Relaxed structures from a DFT study of (3-aminopropyl)triethoxysilane adsorbed on amorphous HfO2 with 6.7 OH per nm²

They can include metastable forms and reference structures, such as a clean host or a free molecule. Learned potentials proposed many of the starting structures, and made any amorphous part.

A slab (C9H51Hf56NO129Si), relaxed in r2SCAN+rVV10 with the first 98 atoms held:
247
Lattice="15.2472 0 0 -0.319 15.6743 0 0 0 37" pbc="T T F"
H 7.604 2.005 5
H -0.179 9.842 5
O 8.225 2.324 5.655
O 0.442 10.161 5.655
H 1.45 0.731 6.021
H 4.524 0.803 6.006
H 8.914 8.568 6.021
H 11.988 8.641 6.006
O 8.821 7.727 6.479
O 1.038 15.564 6.479
O 3.826 1.022 6.627
O 11.291 8.86 6.627
H 10.919 1.131 6.691
H 3.136 8.968 6.691
O 7.547 5.319 6.869
O -0.236 13.156 6.869
O 5.129 7.232 7.066
O 12.593 15.069 7.066
Hf 7.816 3.453 7.209
H 10.625 4.383 7.22
Hf 0.033 11.29 7.209
H 2.842 12.22 7.22
O 5.897 3.012 7.3
O 10.089 3.586 7.311
O 13.361 10.85 7.3
O 2.306 11.423 7.311
O 10.721 0.922 7.61
Hf 7.031 7.106 7.559
O 2.938 8.759 7.61
Hf 14.495 14.944 7.559
O 2.511 3.734 7.75
O 9.975 11.571 7.75
O 11.856 6.194 7.916
Hf 10.344 7.409 7.914
O 4.073 14.031 7.916
Hf 2.561 15.247 7.914
Hf 4.123 2.649 7.981
H 1.353 7.215 7.958
Hf 11.587 10.486 7.981
H 8.817 15.052 7.958
O 14.827 1.235 8.287
O 7.044 9.072 8.287
O 0.89 6.638 8.578
O 8.354 14.475 8.578
O 14.596 4.25 8.751
Hf 4.214 7.455 8.782
O 6.813 12.088 8.751
Hf 11.678 15.292 8.782
O 8.764 6.704 8.932
O 0.981 14.541 8.932
Hf 10.463 2.474 9.042
Hf 2.68 10.312 9.042
O 3.262 1.059 9.13
O 8.433 2.797 9.117
Hf 1.417 4.688 9.109
O 10.726 8.896 9.13
O 0.65 10.634 9.117
Hf 8.881 12.526 9.109
Hf 13.088 5.505 9.356
O 3.423 5.713 9.389
O 6.07 6.754 9.431
Hf 5.305 13.342 9.356
O 10.887 13.55 9.389
O 13.534 14.591 9.431
O 11.571 4.074 9.567
O 3.788 11.911 9.567
O 12.37 1.489 9.836
Hf 14.381 2.308 9.78
O 4.587 9.326 9.836
Hf 6.598 10.145 9.78
O 4.514 3.097 9.872
O 11.978 10.934 9.872
O 10.217 0.44 9.973
O 13.995 7.212 9.951
O 2.434 8.277 9.973
O 6.212 15.049 9.951
O 1.076 2.909 10.215
O 8.54 10.746 10.215
O 6.831 4.718 10.661
Hf 7.788 6.702 10.7
Hf 0.68 7.495 10.69
O 14.295 12.555 10.661
Hf 0.005 14.54 10.7
Hf 8.144 15.332 10.69
Hf 4.758 4.939 10.828
Hf 12.222 12.776 10.828
Hf 2.804 2.056 10.92
Hf 10.268 9.893 10.92
O 0.854 5.526 10.956
O 8.318 13.363 10.956
O 11.955 6.266 11.061
O 4.172 14.104 11.061
O 10.081 2.694 11.168
Hf 8.046 3.218 11.179
O 13.575 4.257 11.203
O 2.298 10.531 11.168
Hf 0.263 11.055 11.179
O 5.792 12.095 11.203
O 1.738 0.349 11.338
O 14.597 0.886 11.263
O 7.278 1.347 11.331
O 9.202 8.186 11.336
O 6.812 8.726 11.266
O 14.743 9.184 11.331
O 9.191 5.191 11.55
O 3.045 4.08 11.586
Hf 11.309 4.391 11.637
O 10.512 11.917 11.599
Hf 3.525 12.229 11.634
O 1.407 13.026 11.551
Hf 11.373 0.887 11.745
Hf 3.589 8.729 11.744
O 4.587 6.867 11.79
Hf 13.141 7.799 11.776
O 12.051 14.7 11.793
Hf 5.36 15.64 11.769
O 4.217 1.245 12.162
O 11.685 9.09 12.155
O 9.627 0.074 12.47
O 12.14 2.619 12.482
O 1.849 7.917 12.468
O 4.351 10.462 12.491
Hf 14.957 4.729 12.6
O 14.554 6.73 12.601
Hf 7.171 12.572 12.61
O 6.759 14.57 12.614
O 7.348 6.66 12.727
O 14.808 14.497 12.729
O 5.154 4.563 12.909
O 12.616 12.399 12.923
Hf 0.575 0.929 12.992
Hf 8.042 8.77 12.99
O 2.187 2.277 13.235
O 7.883 3.571 13.243
O 9.652 10.112 13.235
O 0.102 11.406 13.245
O 14.935 2.765 13.256
O 7.149 10.607 13.261
O 10.691 4.78 13.532
O 2.911 12.635 13.532
Hf 3.083 4.21 13.567
Hf 10.547 12.048 13.585
Hf 5.478 6.693 13.742
O 11.813 0.539 13.836
O 1.397 5.278 13.786
Hf 8.749 5.51 13.757
O 4.032 8.379 13.84
O 8.853 13.111 13.804
Hf 0.952 13.345 13.76
Hf 12.936 14.52 13.755
H 15.013 7.161 13.903
O 5.939 1.397 14.023
O 13.408 9.221 14.014
H 7.21 14.991 13.951
Hf 13.134 2.315 14.136
O 13.417 4.492 14.079
O 9.442 7.583 14.067
Hf 5.351 10.154 14.142
O 5.629 12.334 14.093
O 1.66 15.423 14.07
Hf 3.67 1.031 14.172
O 12.232 7.077 14.243
Hf 11.143 8.859 14.156
O 4.462 14.925 14.303
O 14.25 0.581 14.398
Hf 6.188 3.425 14.372
Hf 2.199 7.28 14.375
O 6.471 8.421 14.393
Hf 13.655 11.246 14.38
Hf 9.654 15.126 14.378
O 3.748 5.94 14.61
O 11.197 13.782 14.625
O 4.112 3.04 14.817
O 0.139 7.409 14.826
O 11.576 10.86 14.827
O 6.817 5.373 14.859
O 14.28 13.203 14.861
O 7.583 15.245 14.867
Hf 11.898 5.291 15.085
Hf 4.095 13.118 15.083
O 12.01 3.111 15.716
O 9.79 5.334 15.711
O 4.225 10.95 15.722
O 1.989 13.152 15.71
Hf 6.247 0.334 15.816
Hf 13.742 8.123 15.806
H 0.141 4.228 15.866
O 10.106 0.677 15.959
H 11.277 2.529 15.994
O 2.332 8.438 16.003
H 3.503 10.371 16.026
O 4.182 0.847 16.242
O 6.68 2.459 16.166
O 11.674 8.658 16.237
O 14.154 10.265 16.163
H 1.137 2.847 16.322
H 2.512 4.888 16.278
H 9.423 5.837 16.443
H 9.335 0.746 16.54
H 1.604 13.628 16.451
O 13.082 6.196 16.565
H 1.56 8.483 16.589
H 11.607 9.53 16.644
O 5.224 14.067 16.619
H 3.986 1.654 16.747
C 0.699 3.78 16.695
H 4.87 5.033 16.813
H 6.156 7.176 16.798
H 7.162 2.642 16.976
H 14.616 10.452 16.984
C 1.818 4.743 17.112
H 4.426 7.464 17.106
H 1.406 5.744 17.304
H 13.607 5.691 17.254
H 14.155 2.834 17.422
O 7.331 0.437 17.531
C 5.339 7.016 17.506
O 14.864 8.217 17.494
H 5.561 13.743 17.454
C 5.149 5.537 17.745
C 14.983 3.427 17.819
H 14.937 7.434 18.044
H 7.289 15.349 18.042
H 6.074 5.075 18.105
O 3.402 2.76 18.314
N 14.407 4.647 18.423
H 5.59 7.521 18.441
H 0.247 2.818 18.575
Si 2.888 4.302 18.557
H 3.66 0.149 18.727
O 4.138 5.333 18.742
H 5.275 2.048 18.791
H 15.125 5.066 19.009
H 13.663 4.382 19.062
C 4.289 2.13 19.259
C 3.757 0.764 19.623
H 2.047 7.093 19.608
O 2.066 4.396 19.974
H 2.781 0.848 20.102
H 4.39 2.759 20.151
H 4.443 0.268 20.314
H 0.538 6.623 20.428
C 1.62 6.728 20.546
C 2.26 5.418 20.957
H 3.33 5.563 21.126
H 1.792 7.49 21.309
H 1.815 5.044 21.882

A slab (H28Hf56O126), relaxed in r2SCAN+rVV10 with the first 98 atoms held:
210
Lattice="15.2472 0 0 -0.319 15.6743 0 0 0 30" pbc="T T F"
H 7.604 2.005 5
H -0.179 9.842 5
O 8.225 2.324 5.655
O 0.442 10.161 5.655
H 1.45 0.731 6.021
H 4.524 0.803 6.006
H 8.914 8.568 6.021
H 11.988 8.641 6.006
O 8.821 7.727 6.479
O 1.038 15.564 6.479
O 3.826 1.022 6.627
O 11.291 8.86 6.627
H 10.919 1.131 6.691
H 3.136 8.968 6.691
O 7.547 5.319 6.869
O -0.236 13.156 6.869
O 5.129 7.232 7.066
O 12.593 15.069 7.066
Hf 7.816 3.453 7.209
H 10.625 4.383 7.22
Hf 0.033 11.29 7.209
H 2.842 12.22 7.22
O 5.897 3.012 7.3
O 10.089 3.586 7.311
O 13.361 10.85 7.3
O 2.306 11.423 7.311
O 10.721 0.922 7.61
Hf 7.031 7.106 7.559
O 2.938 8.759 7.61
Hf 14.495 14.944 7.559
O 2.511 3.734 7.75
O 9.975 11.571 7.75
O 11.856 6.194 7.916
Hf 10.344 7.409 7.914
O 4.073 14.031 7.916
Hf 2.561 15.247 7.914
Hf 4.123 2.649 7.981
H 1.353 7.215 7.958
Hf 11.587 10.486 7.981
H 8.817 15.052 7.958
O 14.827 1.235 8.287
O 7.044 9.072 8.287
O 0.89 6.638 8.578
O 8.354 14.475 8.578
O 14.596 4.25 8.751
Hf 4.214 7.455 8.782
O 6.813 12.088 8.751
Hf 11.678 15.292 8.782
O 8.764 6.704 8.932
O 0.981 14.541 8.932
Hf 10.463 2.474 9.042
Hf 2.68 10.312 9.042
O 3.262 1.059 9.13
O 8.433 2.797 9.117
Hf 1.417 4.688 9.109
O 10.726 8.896 9.13
O 0.65 10.634 9.117
Hf 8.881 12.526 9.109
Hf 13.088 5.505 9.356
O 3.423 5.713 9.389
O 6.07 6.754 9.431
Hf 5.305 13.342 9.356
O 10.887 13.55 9.389
O 13.534 14.591 9.431
O 11.571 4.074 9.567
O 3.788 11.911 9.567
O 12.37 1.489 9.836
Hf 14.381 2.308 9.78
O 4.587 9.326 9.836
Hf 6.598 10.145 9.78
O 4.514 3.097 9.872
O 11.978 10.934 9.872
O 10.217 0.44 9.973
O 13.995 7.212 9.951
O 2.434 8.277 9.973
O 6.212 15.049 9.951
O 1.076 2.909 10.215
O 8.54 10.746 10.215
O 6.831 4.718 10.661
Hf 7.788 6.702 10.7
Hf 0.68 7.495 10.69
O 14.295 12.555 10.661
Hf 0.005 14.54 10.7
Hf 8.144 15.332 10.69
Hf 4.758 4.939 10.828
Hf 12.222 12.776 10.828
Hf 2.804 2.056 10.92
Hf 10.268 9.893 10.92
O 0.854 5.526 10.956
O 8.318 13.363 10.956
O 11.955 6.266 11.061
O 4.172 14.104 11.061
O 10.081 2.694 11.168
Hf 8.046 3.218 11.179
O 13.575 4.257 11.203
O 2.298 10.531 11.168
Hf 0.263 11.055 11.179
O 5.792 12.095 11.203
O 1.736 0.349 11.335
O 14.595 0.889 11.264
O 7.278 1.347 11.329
O 9.2 8.186 11.335
O 6.812 8.725 11.264
O 14.742 9.184 11.329
O 9.19 5.188 11.55
O 1.407 13.026 11.55
O 3.048 4.079 11.596
Hf 11.31 4.39 11.634
O 10.512 11.916 11.596
Hf 3.527 12.228 11.634
Hf 11.374 0.889 11.744
Hf 3.591 8.726 11.744
O 4.587 6.864 11.79
Hf 13.144 7.803 11.767
O 12.051 14.701 11.79
Hf 5.361 15.641 11.767
O 4.214 1.24 12.159
O 11.678 9.078 12.159
O 9.629 0.075 12.467
O 12.135 2.623 12.489
O 1.847 7.912 12.467
O 4.352 10.46 12.489
Hf 14.954 4.73 12.61
O 14.543 6.73 12.607
Hf 7.171 12.567 12.611
O 6.759 14.567 12.607
O 7.345 6.659 12.728
O 14.809 14.497 12.727
O 5.151 4.564 12.917
O 12.615 12.401 12.917
Hf 0.575 0.93 12.992
Hf 8.039 8.767 12.991
O 2.187 2.273 13.236
O 7.883 3.569 13.243
O 9.651 10.11 13.236
O 0.1 11.406 13.243
O 14.931 2.765 13.259
O 7.148 10.602 13.258
O 10.694 4.798 13.53
O 2.912 12.637 13.53
Hf 3.08 4.212 13.581
Hf 10.544 12.049 13.582
O 11.815 0.539 13.834
O 1.387 5.272 13.802
Hf 8.737 5.509 13.758
Hf 5.472 6.686 13.751
O 4.033 8.377 13.833
O 8.851 13.108 13.802
Hf 0.955 13.346 13.758
Hf 12.936 14.523 13.751
H 15.002 7.151 13.924
H 7.219 14.989 13.923
O 5.942 1.39 14.01
O 13.407 9.227 14.011
Hf 13.132 2.312 14.141
O 13.412 4.493 14.091
O 9.446 7.581 14.066
Hf 5.349 10.149 14.141
O 5.63 12.331 14.094
O 1.663 15.418 14.066
Hf 3.674 1.022 14.163
Hf 11.138 8.859 14.163
O 12.244 7.08 14.305
O 4.461 14.917 14.307
O 14.251 0.579 14.395
Hf 6.187 3.421 14.374
Hf 2.195 7.289 14.376
O 6.468 8.416 14.395
Hf 13.652 11.259 14.374
Hf 9.659 15.126 14.377
O 3.735 5.944 14.62
O 11.199 13.78 14.62
O 4.111 3.028 14.82
O 0.128 7.404 14.843
O 11.575 10.865 14.821
O 7.591 15.241 14.842
O 6.816 5.368 14.858
O 14.28 13.206 14.858
Hf 11.877 5.27 15.086
Hf 4.094 13.106 15.087
O 11.997 3.106 15.712
O 9.771 5.311 15.708
O 4.21 10.941 15.709
O 1.987 13.146 15.707
Hf 6.265 0.316 15.802
Hf 13.73 8.154 15.802
O 10.104 0.674 15.955
H 11.273 2.518 16.002
O 2.32 8.516 15.953
H 3.485 10.353 15.996
O 4.204 0.863 16.247
O 6.67 2.444 16.165
O 11.668 8.698 16.247
O 14.136 10.282 16.163
H 9.333 0.737 16.539
H 9.384 5.775 16.455
H 1.55 8.578 16.537
H 1.599 13.607 16.456
H 4.141 1.746 16.63
O 13.011 6.228 16.611
H 11.605 9.58 16.633
O 5.221 14.067 16.615
H 7.14 2.623 16.982
H 14.606 10.461 16.981
O 7.382 0.409 17.49
H 13.306 5.939 17.475
O 14.845 8.249 17.492
H 5.497 13.792 17.49
H -0.122 7.495 18.011
H 7.35 15.325 18.001

The free adsorbate (C9H23NO3Si), relaxed in r2SCAN+rVV10:
37
C9H23NO3Si
N -1.983 -2.094 -2.455
C -0.791 -2.659 -1.818
C 0.476 -1.966 -2.306
C 0.465 -0.443 -2.106
Si 0.138 0.16 -0.39
O -1.46 0.016 -0.081
C -2.182 0.689 0.949
C -3.66 0.591 0.654
O 1.078 -0.73 0.615
C 1.129 -0.537 2.025
C 2.464 -1.013 2.548
O 0.463 1.751 -0.159
C 1.781 2.291 -0.138
C 1.801 3.527 0.732
H -2.771 -2.716 -2.32
H -2.229 -1.229 -1.984
H -0.829 -2.606 -0.719
H -0.734 -3.717 -2.084
H 1.329 -2.395 -1.773
H 0.607 -2.185 -3.369
H -0.284 0.011 -2.764
H 1.427 -0.028 -2.426
H -1.955 0.223 1.915
H -1.862 1.735 0.996
H -3.971 -0.453 0.602
H -3.89 1.067 -0.301
H -4.239 1.087 1.435
H 0.313 -1.101 2.491
H 0.979 0.524 2.268
H 3.278 -0.441 2.1
H 2.612 -2.065 2.304
H 2.514 -0.896 3.632
H 2.49 1.544 0.24
H 2.08 2.541 -1.163
H 1.095 4.267 0.355
H 2.798 3.971 0.741
H 1.523 3.278 1.757
